Relaxed crystal structures

Mg15BeSi16As32 (P-4), relaxed in r2SCANh:
{"group": "P-4", "cell": {"a": 11.715, "c": 10.716}, "sites": [["Be", "1a", 0, 0, 0], ["Mg", "1c", 0.5, 0.5, 0], ["Mg", "2g", 0, 0.5, -0.002], ["Mg", "4h", 0.2515, 0.2506, 0.5012], ["Mg", "4h", 0.0015, 0.2484, 0.249], ["Mg", "4h", 0.4992, 0.2503, 0.2481], ["Si", "1b", 0, 0, 0.5], ["Si", "1d", 0.5, 0.5, 0.5], ["Si", "2g", 0, 0.5, 0.5034], ["Si", "4h", 0.2444, 0.2441, -0.0017], ["Si", "4h", 0.2452, -0.0006, 0.2478], ["Si", "4h", 0.249, 0.4993, 0.2489], ["As", "4h", 0.1299, 0.1134, 0.1146], ["As", "4h", 0.6445, 0.1246, 0.1266], ["As", "4h", 0.1412, 0.6253, 0.125], ["As", "4h", 0.6477, 0.6291, 0.1228], ["As", "4h", 0.1082, 0.1244, 0.6236], ["As", "4h", 0.6068, 0.1251, 0.6235], ["As", "4h", 0.1074, 0.6272, 0.6283], ["As", "4h", 0.606, 0.6244, 0.6272]]}

Mg15GaSi15BAs32 (P1), relaxed in r2SCANh:
{"group": "P1", "cell": {"a": 11.651, "b": 11.631, "c": 10.828, "alpha": 90.01, "beta": 89.95, "gamma": 90.04}, "sites": [["B", "1a", -0.0004, 0.0035, -0.0024], ["Mg", "1a", 0.4981, 0.5003, 0.001], ["Mg", "1a", 0.001, 0.4998, 0.9969], ["Mg", "1a", 0.4988, -0.0012, 0.0022], ["Mg", "1a", 0.2555, 0.2504, 0.5032], ["Mg", "1a", 0.7476, 0.7492, 0.5004], ["Mg", "1a", 0.2502, 0.748, 0.4993], ["Mg", "1a", 0.748, 0.2531, 0.4968], ["Mg", "1a", 0.0019, 0.2487, 0.2501], ["Mg", "1a", 1.0008, 0.7513, 0.2516], ["Mg", "1a", 0.2505, 0.9997, 0.747], ["Mg", "1a", 0.7485, 0.0005, 0.7512], ["Mg", "1a", 0.4975, 0.2495, 0.2481], ["Mg", "1a", 0.5014, 0.7507, 0.2464], ["Mg", "1a", 0.2501, 0.5015, 0.7492], ["Mg", "1a", 0.7495, 0.4988, 0.7526], ["Si", "1a", -0.0017, -0.0033, 0.5012], ["Si", "1a", 0.5003, 0.5003, 0.4991], ["Si", "1a", -0.0002, 0.5, 0.5057], ["Si", "1a", 0.5021, 0.0036, 0.4948], ["Si", "1a", 0.2371, 0.2407, 0.9927], ["Si", "1a", 0.759, 0.7596, 0.9947], ["Si", "1a", 0.2443, 0.7585, 0.0047], ["Si", "1a", 0.7593, 0.2419, 0.0056], ["Ga", "1a", 0.2414, 0.9976, 0.2479], ["Si", "1a", 0.759, 0.0036, 0.2466], ["Si", "1a", 0.9965, 0.7589, 0.7536], ["Si", "1a", 0.0023, 0.2419, 0.7512], ["Si", "1a", 0.2485, 0.4986, 0.2484], ["Si", "1a", 0.7517, 0.5015, 0.248], ["Si", "1a", 0.499, 0.7504, 0.7507], ["Si", "1a", 0.5019, 0.2495, 0.7525], ["As", "1a", 0.1161, 0.1092, 0.1061], ["As", "1a", 0.8818, 0.8935, 0.1091], ["As", "1a", 0.1085, 0.8811, 0.8891], ["As", "1a", 0.8907, 0.1201, 0.8875], ["As", "1a", 0.6446, 0.1238, 0.1267], ["As", "1a", 0.3587, 0.8733, 0.1245], ["As", "1a", 0.1234, 0.3569, 0.8686], ["As", "1a", 0.8763, 0.6444, 0.8732], ["As", "1a", 0.1405, 0.6253, 0.1244], ["As", "1a", 0.8611, 0.3751, 0.1258], ["As", "1a", 0.6246, 0.859, 0.8748], ["As", "1a", 0.3744, 0.1407, 0.8746], ["As", "1a", 0.6516, 0.633, 0.122], ["As", "1a", 0.3468, 0.3656, 0.1212], ["As", "1a", 0.6326, 0.3503, 0.8799], ["As", "1a", 0.3668, 0.6489, 0.875], ["As", "1a", 0.1084, 0.1233, 0.621], ["As", "1a", 0.887, 0.8762, 0.6254], ["As", "1a", 0.1202, 0.8874, 0.3829], ["As", "1a", 0.8767, 0.1097, 0.3785], ["As", "1a", 0.609, 0.1268, 0.625], ["As", "1a", 0.3958, 0.8748, 0.6211], ["As", "1a", 0.1265, 0.3929, 0.3792], ["As", "1a", 0.8748, 0.6065, 0.377], ["As", "1a", 0.1066, 0.6293, 0.6314], ["As", "1a", 0.891, 0.3707, 0.6297], ["As", "1a", 0.63, 0.8931, 0.3691], ["As", "1a", 0.3752, 0.1104, 0.3742], ["As", "1a", 0.6068, 0.6238, 0.6273], ["As", "1a", 0.3959, 0.3771, 0.6294], ["As", "1a", 0.6234, 0.3946, 0.3695], ["As", "1a", 0.3761, 0.6063, 0.3715]]}

Mg15NiSi16As32 (P2), relaxed in r2SCAN:
{"group": "P2", "cell": {"a": 11.77, "b": 10.7, "c": 11.787, "beta": 90.27}, "sites": [["Mg", "1a", 0, 0, 0], ["Mg", "1b", 0, 0.9981, 0.5], ["Mg", "1c", 0.5, 0.9955, 0], ["Mg", "2e", 0.0009, 0.2469, 0.2502], ["Mg", "2e", 0.2493, 0.4955, 0.7512], ["Mg", "2e", 0.2491, 0.7477, 0.0001], ["Mg", "2e", 0.2499, 0.4977, 0.2506], ["Mg", "2e", 0.2527, 0.7498, 0.5016], ["Mg", "2e", 0.4996, 0.2436, 0.7474], ["Ni", "1d", 0.5, 0.9829, 0.5], ["Si", "1a", 0, 0.497, 0], ["Si", "1b", 0, 0.4955, 0.5], ["Si", "1c", 0.5, 0.4988, 0], ["Si", "1d", 0.5, 0.4974, 0.5], ["Si", "2e", 0.0002, 0.7478, 0.2504], ["Si", "2e", 0.2511, 0.2471, 0.0022], ["Si", "2e", 0.2508, 0.9991, 0.7498], ["Si", "2e", 0.2541, 0.2442, 0.5012], ["Si", "2e", 0.2549, 0.9955, 0.2552], ["Si", "2e", 0.4996, 0.7488, 0.7479], ["As", "2e", 0.1073, 0.6223, 0.6254], ["As", "2e", 0.1066, 0.6226, 0.1253], ["As", "2e", 0.1246, 0.3706, 0.8945], ["As", "2e", 0.1255, 0.8722, 0.3583], ["As", "2e", 0.1255, 0.8737, 0.8561], ["As", "2e", 0.1271, 0.3701, 0.3935], ["As", "2e", 0.1433, 0.1236, 0.6254], ["As", "2e", 0.1472, 0.1218, 0.1295], ["As", "2e", 0.3573, 0.123, 0.8763], ["As", "2e", 0.3691, 0.1118, 0.3861], ["As", "2e", 0.3754, 0.3738, 0.6079], ["As", "2e", 0.3751, 0.8713, 0.1438], ["As", "2e", 0.3762, 0.3729, 0.1085], ["As", "2e", 0.3813, 0.884, 0.6388], ["As", "2e", 0.392, 0.6243, 0.8741], ["As", "2e", 0.393, 0.623, 0.3754]]}

Mg15BeSnSi15As32 (P1), relaxed in r2SCANh:
{"group": "P1", "cell": {"a": 11.744, "b": 11.744, "c": 10.771, "alpha": 90, "beta": 90.03, "gamma": 89.94}, "sites": [["Be", "1a", 0.9975, 0.9966, 0.001], ["Mg", "1a", 0.5025, 0.5027, -0.0028], ["Mg", "1a", -0.0017, 0.502, 1.0006], ["Mg", "1a", 0.5022, -0.0014, 0.0042], ["Mg", "1a", 0.2515, 0.2508, 0.5019], ["Mg", "1a", 0.7483, 0.7497, 0.501], ["Mg", "1a", 0.2505, 0.7488, 0.5039], ["Mg", "1a", 0.7496, 0.2516, 0.4935], ["Mg", "1a", -0.0006, 0.2493, 0.255], ["Mg", "1a", 0.9991, 0.7518, 0.2483], ["Mg", "1a", 0.247, 0.9963, 0.7459], ["Mg", "1a", 0.7513, 0.0024, 0.752], ["Mg", "1a", 0.5016, 0.2497, 0.2549], ["Mg", "1a", 0.4998, 0.7496, 0.2472], ["Mg", "1a", 0.2516, 0.5034, 0.7453], ["Mg", "1a", 0.7506, 0.4986, 0.7521], ["Si", "1a", -0.0012, -0.0011, 0.5014], ["Si", "1a", 0.5014, 0.5016, 0.5014], ["Si", "1a", -0.0009, 0.501, 0.5021], ["Si", "1a", 0.5006, -0.0007, 0.495], ["Sn", "1a", 0.2449, 0.2442, 0.9989], ["Si", "1a", 0.755, 0.7554, 0.998], ["Si", "1a", 0.2441, 0.7557, 0.0011], ["Si", "1a", 0.7559, 0.2447, 0.0021], ["Si", "1a", 0.2424, 0.9951, 0.2518], ["Si", "1a", 0.7545, -0.0002, 0.2472], ["Si", "1a", 0.9983, 0.7549, 0.7528], ["Si", "1a", 0.9962, 0.2471, 0.7484], ["Si", "1a", 0.2517, 0.5041, 0.2537], ["Si", "1a", 0.7511, 0.5017, 0.2485], ["Si", "1a", 0.5, 0.7516, 0.7512], ["Si", "1a", 0.5059, 0.2472, 0.7461], ["As", "1a", 0.1189, 0.1041, 0.126], ["As", "1a", 0.8687, 0.8852, 0.1141], ["As", "1a", 0.1133, 0.87, 0.8846], ["As", "1a", 0.8867, 0.131, 0.8856], ["As", "1a", 0.6446, 0.1256, 0.128], ["As", "1a", 0.3542, 0.876, 0.1264], ["As", "1a", 0.1155, 0.3664, 0.8607], ["As", "1a", 0.8751, 0.6446, 0.8741], ["As", "1a", 0.1428, 0.6255, 0.1255], ["As", "1a", 0.8587, 0.3743, 0.1265], ["As", "1a", 0.6256, 0.8588, 0.8755], ["As", "1a", 0.3849, 0.1313, 0.8619], ["As", "1a", 0.6477, 0.6295, 0.1223], ["As", "1a", 0.3638, 0.3816, 0.1346], ["As", "1a", 0.6295, 0.3516, 0.8763], ["As", "1a", 0.3706, 0.6483, 0.8753], ["As", "1a", 0.1061, 0.1256, 0.6229], ["As", "1a", 0.8903, 0.8757, 0.6252], ["As", "1a", 0.1234, 0.8883, 0.3812], ["As", "1a", 0.8747, 0.1055, 0.3769], ["As", "1a", 0.6106, 0.1244, 0.6176], ["As", "1a", 0.3953, 0.8747, 0.6226], ["As", "1a", 0.1267, 0.3953, 0.3772], ["As", "1a", 0.8749, 0.6081, 0.3749], ["As", "1a", 0.1048, 0.6283, 0.6274], ["As", "1a", 0.8892, 0.3733, 0.6228], ["As", "1a", 0.6268, 0.8916, 0.3698], ["As", "1a", 0.3709, 0.1057, 0.3721], ["As", "1a", 0.6074, 0.6248, 0.6289], ["As", "1a", 0.3965, 0.3747, 0.626], ["As", "1a", 0.6254, 0.397, 0.3738], ["As", "1a", 0.3765, 0.6103, 0.3784]]}

Mg11BeSi12As24 (P1), relaxed in r2SCANh:
{"group": "P1", "cell": {"a": 10.68, "b": 11.681, "c": 10.681, "alpha": 105.88, "beta": 110.19, "gamma": 105.86}, "sites": [["Be", "1a", 0.0012, 0.0004, 0.0009], ["Mg", "1a", -0.0003, 0.4986, -0.0005], ["Mg", "1a", 0.3354, 0, 0.6682], ["Mg", "1a", 0.3279, 0.5001, 0.6713], ["Mg", "1a", 0.6687, -0.0007, 0.3332], ["Mg", "1a", 0.6709, 0.5004, 0.3299], ["Mg", "1a", 0.2479, 0.37, 0.2478], ["Mg", "1a", 0.2497, 0.8779, 0.2496], ["Mg", "1a", 0.5845, 0.375, 0.9179], ["Mg", "1a", 0.5873, 0.8765, 0.9171], ["Mg", "1a", 0.9172, 0.3755, 0.5844], ["Mg", "1a", 0.9177, 0.8748, 0.5868], ["Si", "1a", 0.1621, 0.2417, 0.8333], ["Si", "1a", 0.1651, 0.757, 0.8391], ["Si", "1a", 0.506, 0.254, 0.5056], ["Si", "1a", 0.4982, 0.7472, 0.4984], ["Si", "1a", 0.8364, 0.2441, 0.1647], ["Si", "1a", 0.8364, 0.7554, 0.1621], ["Si", "1a", 0.4137, 0.1236, 0.0854], ["Si", "1a", 0.4159, 0.6232, 0.0833], ["Si", "1a", 0.7534, 0.1204, 0.7519], ["Si", "1a", 0.7519, 0.6314, 0.7533], ["Si", "1a", 0.0862, 0.125, 0.4129], ["Si", "1a", 0.0826, 0.6259, 0.4165], ["As", "1a", 0.2024, 0.1698, 0.027], ["As", "1a", 0.2202, 0.6879, 0.031], ["As", "1a", 0.5587, 0.1873, 0.7008], ["As", "1a", 0.5488, 0.6852, 0.6952], ["As", "1a", 0.8904, 0.188, 0.3653], ["As", "1a", 0.89, 0.6932, 0.3604], ["As", "1a", 0.029, 0.9447, 0.2019], ["As", "1a", 0.0293, 0.4364, 0.2208], ["As", "1a", 0.366, 0.939, 0.8904], ["As", "1a", 0.36, 0.4312, 0.8899], ["As", "1a", 0.6948, 0.9341, 0.5511], ["As", "1a", 0.701, 0.4434, 0.5562], ["As", "1a", 0.9615, 0.8138, 0.8111], ["As", "1a", 0.9577, 0.2915, 0.7905], ["As", "1a", 0.291, 0.7943, 0.4568], ["As", "1a", 0.2966, 0.2981, 0.464], ["As", "1a", 0.6239, 0.7933, 0.1229], ["As", "1a", 0.6257, 0.2893, 0.1222], ["As", "1a", 0.8109, 0.0727, 0.9618], ["As", "1a", 0.7916, 0.5809, 0.9573], ["As", "1a", 0.1245, 0.0768, 0.6208], ["As", "1a", 0.1204, 0.5862, 0.6283], ["As", "1a", 0.4633, 0.0834, 0.2972], ["As", "1a", 0.4577, 0.5769, 0.2903]]}

Mg11BeSnSi11As24 (P1), relaxed in r2SCANh:
{"group": "P1", "cell": {"a": 10.717, "b": 11.72, "c": 10.732, "alpha": 105.95, "beta": 110.03, "gamma": 105.77}, "sites": [["Be", "1a", -0.0001, 0.9959, 0.0004], ["Mg", "1a", 0.0019, 0.5025, 0.0032], ["Mg", "1a", 0.3321, -0.0044, 0.6659], ["Mg", "1a", 0.3287, 0.5031, 0.6705], ["Mg", "1a", 0.6771, 0.0042, 0.342], ["Mg", "1a", 0.6666, 0.4976, 0.3268], ["Mg", "1a", 0.2523, 0.3734, 0.2559], ["Mg", "1a", 0.2509, 0.8775, 0.2503], ["Mg", "1a", 0.5934, 0.3779, 0.924], ["Mg", "1a", 0.5881, 0.8781, 0.9188], ["Mg", "1a", 0.911, 0.3762, 0.5784], ["Mg", "1a", 0.9084, 0.8663, 0.5787], ["Sn", "1a", 0.163, 0.2417, 0.8337], ["Si", "1a", 0.1646, 0.7565, 0.8384], ["Si", "1a", 0.5049, 0.2534, 0.5076], ["Si", "1a", 0.4976, 0.7475, 0.499], ["Si", "1a", 0.8366, 0.2435, 0.1646], ["Si", "1a", 0.8365, 0.7554, 0.1617], ["Si", "1a", 0.4159, 0.1203, 0.0912], ["Si", "1a", 0.4222, 0.6312, 0.0873], ["Si", "1a", 0.7469, 0.1208, 0.7527], ["Si", "1a", 0.7512, 0.6319, 0.7523], ["Si", "1a", 0.085, 0.1216, 0.4063], ["Si", "1a", 0.0811, 0.6239, 0.4151], ["As", "1a", 0.2068, 0.1658, 0.046], ["As", "1a", 0.2217, 0.6889, 0.0307], ["As", "1a", 0.5519, 0.1861, 0.7017], ["As", "1a", 0.5492, 0.6871, 0.696], ["As", "1a", 0.8937, 0.1895, 0.3653], ["As", "1a", 0.8858, 0.6871, 0.3547], ["As", "1a", 0.0282, 0.9415, 0.1978], ["As", "1a", 0.0296, 0.4352, 0.2203], ["As", "1a", 0.3651, 0.9388, 0.8909], ["As", "1a", 0.3804, 0.4483, 0.8965], ["As", "1a", 0.6934, 0.9351, 0.5544], ["As", "1a", 0.6956, 0.4435, 0.5538], ["As", "1a", 0.9605, 0.8127, 0.8076], ["As", "1a", 0.9389, 0.2959, 0.7844], ["As", "1a", 0.2891, 0.7918, 0.4554], ["As", "1a", 0.2965, 0.2973, 0.4677], ["As", "1a", 0.6299, 0.801, 0.129], ["As", "1a", 0.6247, 0.2864, 0.1234], ["As", "1a", 0.8114, 0.0733, 0.9618], ["As", "1a", 0.7943, 0.5837, 0.9573], ["As", "1a", 0.1138, 0.0586, 0.5995], ["As", "1a", 0.1187, 0.5853, 0.6272], ["As", "1a", 0.4681, 0.0822, 0.3035], ["As", "1a", 0.4583, 0.5794, 0.2901]]}

Mg11HfBeSi11As24 (P1), relaxed in r2SCANh:
{"group": "P1", "cell": {"a": 10.701, "b": 11.722, "c": 10.743, "alpha": 106.04, "beta": 110.04, "gamma": 105.61}, "sites": [["Be", "1a", -0.0037, 0.994, -0.0002], ["Mg", "1a", 0.0018, 0.5038, 0.0024], ["Mg", "1a", 0.3276, 0.994, 0.6648], ["Mg", "1a", 0.3295, 0.5015, 0.6684], ["Mg", "1a", 0.6832, 0.0078, 0.3477], ["Mg", "1a", 0.6673, 0.4985, 0.3285], ["Mg", "1a", 0.248, 0.3695, 0.2469], ["Mg", "1a", 0.2523, 0.8797, 0.2519], ["Mg", "1a", 0.5858, 0.3778, 0.9197], ["Mg", "1a", 0.5873, 0.8768, 0.9186], ["Mg", "1a", 0.9163, 0.378, 0.5857], ["Mg", "1a", 0.9154, 0.8719, 0.5822], ["Hf", "1a", 0.1651, 0.2418, 0.8349], ["Si", "1a", 0.1649, 0.7571, 0.8387], ["Si", "1a", 0.5052, 0.253, 0.5067], ["Si", "1a", 0.4979, 0.7478, 0.499], ["Si", "1a", 0.8341, 0.2448, 0.1642], ["Si", "1a", 0.8365, 0.7554, 0.1623], ["Si", "1a", 0.4157, 0.1191, 0.0927], ["Si", "1a", 0.4254, 0.6369, 0.0902], ["Si", "1a", 0.7432, 0.1205, 0.7534], ["Si", "1a", 0.7512, 0.631, 0.7518], ["Si", "1a", 0.0846, 0.122, 0.4001], ["Si", "1a", 0.0808, 0.6237, 0.4151], ["As", "1a", 0.2021, 0.158, 0.0377], ["As", "1a", 0.222, 0.6911, 0.0318], ["As", "1a", 0.5468, 0.1844, 0.6997], ["As", "1a", 0.5492, 0.6865, 0.6954], ["As", "1a", 0.8958, 0.1934, 0.3665], ["As", "1a", 0.8861, 0.6887, 0.3567], ["As", "1a", 0.0266, 0.9401, 0.1944], ["As", "1a", 0.0278, 0.4354, 0.2187], ["As", "1a", 0.3652, 0.9386, 0.891], ["As", "1a", 0.372, 0.451, 0.8971], ["As", "1a", 0.6952, 0.9356, 0.5571], ["As", "1a", 0.6976, 0.4425, 0.5545], ["As", "1a", 0.9595, 0.8121, 0.8067], ["As", "1a", 0.9418, 0.2926, 0.7895], ["As", "1a", 0.2885, 0.7918, 0.4553], ["As", "1a", 0.2966, 0.2977, 0.4622], ["As", "1a", 0.6331, 0.8057, 0.133], ["As", "1a", 0.6212, 0.2872, 0.1214], ["As", "1a", 0.8085, 0.0733, 0.9624], ["As", "1a", 0.7919, 0.5826, 0.9568], ["As", "1a", 0.1169, 0.0689, 0.5989], ["As", "1a", 0.1203, 0.586, 0.6279], ["As", "1a", 0.4717, 0.0819, 0.3051], ["As", "1a", 0.4571, 0.5795, 0.289]]}

Mg11BeSi12SbAs23 (P1), relaxed in r2SCANh:
{"group": "P1", "cell": {"a": 10.744, "b": 11.709, "c": 10.705, "alpha": 105.84, "beta": 110.24, "gamma": 105.84}, "sites": [["Be", "1a", -0.0015, -0.0021, -0.002], ["Mg", "1a", -0.0008, 0.497, -0.0007], ["Mg", "1a", 0.3368, 0.0007, 0.6712], ["Mg", "1a", 0.3258, 0.5004, 0.6687], ["Mg", "1a", 0.6689, 0, 0.3322], ["Mg", "1a", 0.6788, 0.5163, 0.3463], ["Mg", "1a", 0.2545, 0.3707, 0.2509], ["Mg", "1a", 0.2475, 0.8755, 0.2505], ["Mg", "1a", 0.5771, 0.3796, 0.9007], ["Mg", "1a", 0.5856, 0.8765, 0.9171], ["Mg", "1a", 0.9151, 0.3734, 0.5815], ["Mg", "1a", 0.92, 0.8775, 0.5888], ["Si", "1a", 0.1608, 0.2418, 0.8333], ["Si", "1a", 0.1622, 0.7532, 0.8373], ["Si", "1a", 0.5055, 0.2516, 0.5039], ["Si", "1a", 0.4988, 0.7487, 0.4994], ["Si", "1a", 0.8485, 0.243, 0.1664], ["Si", "1a", 0.8367, 0.7565, 0.1634], ["Si", "1a", 0.402, 0.116, 0.0825], ["Si", "1a", 0.4156, 0.6242, 0.0834], ["Si", "1a", 0.7542, 0.1198, 0.7516], ["Si", "1a", 0.7518, 0.6316, 0.7546], ["Si", "1a", 0.0886, 0.1238, 0.4145], ["Si", "1a", 0.0847, 0.6259, 0.4169], ["As", "1a", 0.1965, 0.1675, 0.0256], ["As", "1a", 0.219, 0.6869, 0.0312], ["As", "1a", 0.5588, 0.1853, 0.6985], ["As", "1a", 0.549, 0.6853, 0.6955], ["As", "1a", 0.8944, 0.1866, 0.3659], ["As", "1a", 0.8966, 0.6981, 0.3638], ["As", "1a", 0.0288, 0.9441, 0.2015], ["As", "1a", 0.0378, 0.4378, 0.2234], ["As", "1a", 0.3614, 0.9348, 0.8891], ["As", "1a", 0.3549, 0.4325, 0.8878], ["As", "1a", 0.6954, 0.9341, 0.5505], ["As", "1a", 0.701, 0.4429, 0.5592], ["As", "1a", 0.9605, 0.8116, 0.8092], ["As", "1a", 0.9566, 0.2906, 0.789], ["As", "1a", 0.2925, 0.7952, 0.4598], ["As", "1a", 0.2984, 0.2969, 0.4657], ["As", "1a", 0.6239, 0.7932, 0.1228], ["Sb", "1a", 0.6264, 0.2956, 0.1218], ["As", "1a", 0.811, 0.0692, 0.9595], ["As", "1a", 0.7941, 0.5832, 0.9592], ["As", "1a", 0.1273, 0.0776, 0.6234], ["As", "1a", 0.1176, 0.5835, 0.6261], ["As", "1a", 0.4601, 0.0793, 0.2964], ["As", "1a", 0.4588, 0.5795, 0.2916]]}

Mg11BeSnSi11As24 (P1), relaxed in r2SCANh:
{"group": "P1", "cell": {"a": 10.728, "b": 10.731, "c": 10.719, "alpha": 110.06, "beta": 104.79, "gamma": 78.81}, "sites": [["Be", "1a", 1.0008, 0.9991, 0.001], ["Mg", "1a", 0.5055, 0.166, 0.3403], ["Mg", "1a", -0.0021, 0.3333, 0.67], ["Mg", "1a", 0.5003, 0.5061, 0.001], ["Mg", "1a", -0.0028, 0.6636, 0.3289], ["Mg", "1a", 0.5002, 0.8337, 0.6622], ["Mg", "1a", 0.8702, 0.377, 0.004], ["Mg", "1a", 0.3726, 0.5498, 0.3407], ["Mg", "1a", 0.8769, 0.7124, 0.6703], ["Mg", "1a", 0.3745, 0.8686, -0.0051], ["Mg", "1a", 0.8758, 0.0407, 0.3301], ["Mg", "1a", 0.3813, 0.204, 0.6605], ["Sn", "1a", 0.2499, 0.2468, 0.0018], ["Si", "1a", 0.7474, 0.4191, 0.3363], ["Si", "1a", 0.2481, 0.5789, 0.6619], ["Si", "1a", 0.7563, 0.7543, -0.0018], ["Si", "1a", 0.243, 0.9201, 0.3266], ["Si", "1a", 0.7578, 0.082, 0.6761], ["Si", "1a", 0.1162, 0.287, 0.3317], ["Si", "1a", 0.6251, 0.4589, 0.6689], ["Si", "1a", 0.1225, 0.6354, -0.0017], ["Si", "1a", 0.6262, 0.7945, 0.3338], ["Si", "1a", 0.1244, 0.9528, 0.6641], ["Si", "1a", 0.6369, 0.1226, 0.0026], ["As", "1a", 0.0579, 0.2153, 0.0929], ["As", "1a", 0.5775, 0.4051, 0.4313], ["As", "1a", 0.0804, 0.5664, 0.76], ["As", "1a", 0.5875, 0.74, 0.0959], ["As", "1a", 0.0775, 0.8971, 0.4245], ["As", "1a", 0.5847, 0.0676, 0.7649], ["As", "1a", 0.8175, 0.9741, 0.065], ["As", "1a", 0.2918, 0.1403, 0.3998], ["As", "1a", 0.7943, 0.3074, 0.7426], ["As", "1a", 0.2947, 0.4951, 0.081], ["As", "1a", 0.7933, 0.6422, 0.4071], ["As", "1a", 0.296, 0.8005, 0.7312], ["As", "1a", 0.1719, 0.8588, 0.0852], ["As", "1a", 0.6953, 0.0087, 0.4368], ["As", "1a", 0.1884, 0.166, 0.741], ["As", "1a", 0.6824, 0.346, 0.0987], ["As", "1a", 0.1827, 0.5034, 0.423], ["As", "1a", 0.6873, 0.6764, 0.7608], ["As", "1a", 0.9474, 0.9538, 0.7613], ["As", "1a", 0.4586, 0.0999, 0.0781], ["As", "1a", 0.9318, 0.2845, 0.4103], ["As", "1a", 0.4367, 0.4484, 0.7377], ["As", "1a", 0.9387, 0.6155, 0.0673], ["As", "1a", 0.4338, 0.7893, 0.3988]]}
